Relaxed structures from a DFT study of the aqueous cleavage of the Si-O bond of Si(CH3)3-OSiH3 (a cluster model of a low-k organosilicate) by HF2⁻ with NH4⁺; 3 further explicit waters, its parts already together

They can include metastable forms and fragments. Learned potentials proposed many of the starting structures.

The reactants' complex (3 C, 2 F, 23 H, 1 N, 4 O and 2 Si atoms, singlet), relaxed in B3LYP-D4 in a continuum of water:
35
pbc="F F F"
C -2.186 -1.902 -0.619
Si -0.387 -1.646 -1.019
C -0.141 -0.245 -2.217
C 0.415 -3.219 -1.611
O 0.385 -1.183 0.423
Si 1.113 -2.038 1.648
F 2.24 2.313 2.657
F 0.148 2.075 3.541
N 1.851 1.443 0.112
O -1.341 0.799 1.714
O 0.257 3.406 -1.127
O -2.149 2.496 -0.24
H -2.313 -2.686 0.146
H -2.737 -2.214 -1.521
H -2.645 -0.974 -0.242
H -0.627 -0.486 -3.177
H -0.587 0.687 -1.836
H 0.929 -0.065 -2.413
H 0.298 -4.035 -0.879
H 1.492 -3.074 -1.798
H -0.053 -3.545 -2.554
H 2.349 -2.686 1.15
H 0.188 -3.072 2.168
H 1.445 -1.065 2.713
H 1.186 2.199 3.122
H 1.323 0.559 0.164
H 2.064 1.778 1.082
H 1.279 2.163 -0.392
H 2.724 1.279 -0.399
H -0.745 0.157 1.285
H -0.788 1.258 2.39
H 0.258 3.339 -2.094
H -0.653 3.124 -0.85
H -1.881 1.892 0.502
H -2.713 3.169 0.171

The products' complex (3 C, 2 F, 23 H, 1 N, 4 O and 2 Si atoms, singlet), relaxed in B3LYP-D4 in a continuum of water:
35
pbc="F F F"
C -2.394 1.013 1.308
Si -2.25 -0.197 -0.091
C -0.831 0.19 -1.221
C -3.85 -0.451 -0.997
O 1.825 -0.325 1.742
Si 1.422 0.159 3.265
F -1.888 -1.663 0.604
F 2.644 1.355 0.089
N 2.5 0.305 -2.316
O 0.722 3.142 0.367
O 0.829 -2.565 0.555
O 1.768 -2.404 -2.001
H -2.638 2.013 0.911
H -1.446 1.091 1.864
H -3.19 0.722 2.013
H 0.105 0.279 -0.65
H -1.009 1.15 -1.735
H -0.702 -0.591 -1.986
H -4.154 0.487 -1.49
H -3.748 -1.227 -1.773
H -4.657 -0.75 -0.307
H 0.61 1.402 3.241
H 2.631 0.407 4.095
H 0.633 -0.939 3.873
H 2.177 0.358 1.07
H 3.401 0.373 -2.798
H 1.793 0.802 -2.867
H 2.57 0.745 -1.349
H 1.208 -1.764 0.995
H -0.04 2.637 0.686
H 1.44 2.467 0.258
H -0.13 -2.401 0.557
H 1.39 -2.485 -1.086
H 2.223 -0.702 -2.23
H 1.038 -2.633 -2.595
